Sc2InAgSe4 (P2/m)

This crystal was modelled from ScInSe2 (R-3m; itself a constructed crystal) by replacing 50% of the In by Tl in an ordered pattern, then replacing Tl by Ag.

How was it computed?
We optimised the atoms and lattice with plane-wave r2SCAN in our DFT code, keeping the symmetry. We then ran the hybrid HSE06 (our DFT code) on the result. For comparison we relaxed it with PBEsol (VASP) and the machine-learned potential PET-MAD-S 1.6.

Computing times, on virtual CPUs of a shared AMD EPYC server
Method | k-points | One run
r2SCAN (our DFT code) | 6×10×5 | 2.6 min on 1 CPU
r2SCAN (VASP) | 6×10×5 | not given
PBEsol (VASP) | 6×10×5 | not given
HSE06 (our DFT code) | 6×10×5 | 2 min on 8 CPUs
PET-MAD-S 1.6 | n/a | under 1 s on 1 CPU
One run is the wall time to compute the 8-atom cell from scratch, at fixed geometry with those k-points, plus any analysis of its bands, orbitals and charges, which differs between methods.

A machine-learned potential finds that this structure, once disturbed, distorts and gains at least 36 meV per atom.

Where are the atoms?
data_Sc2InAgSe4
_symmetry_space_group_name_H-M 'P2/m'
_symmetry_Int_Tables_number 10
_cell_length_a 6.783
_cell_length_b 3.907
_cell_length_c 7.512
_cell_angle_alpha 90
_cell_angle_beta 107.75
_cell_angle_gamma 90
loop_
_atom_site_label
_atom_site_fract_x
_atom_site_fract_y
_atom_site_fract_z
Sc1 0 0 0
Sc2 0.5 0.5 0
Se1 0.7448 0 0.2181
Se2 0.2345 0.5 0.2106
Ag1 0 0.5 0.5
In1 0.5 0 0.5

Sc has 6 Se at 2.70 to 2.76 Å; In has 6 Se at 3.06 to 3.07 Å; Ag has 6 Se at 3.01 to 3.06 Å.

What does the calculation predict?
Method | Band gap (eV) | Formation energy (eV/atom) | Volume per atom (Å³) | Bulk modulus (GPa)
r2SCAN | 0.00 | −1.281 | 23.70 | n/a
HSE06 | 0.27 | n/a | n/a | n/a
PBEsol | 0.00 | −1.076 | 22.57 | n/a
PET-MAD-S 1.6 | n/a | −1.281 | 23.65 | 50

It has no band gap in r2SCAN.

What is known of its stability?
At 0 K, PET-MAD-S 1.6 finds it unstable, with imaginary vibration at the zone centre (down to 35i cm⁻¹).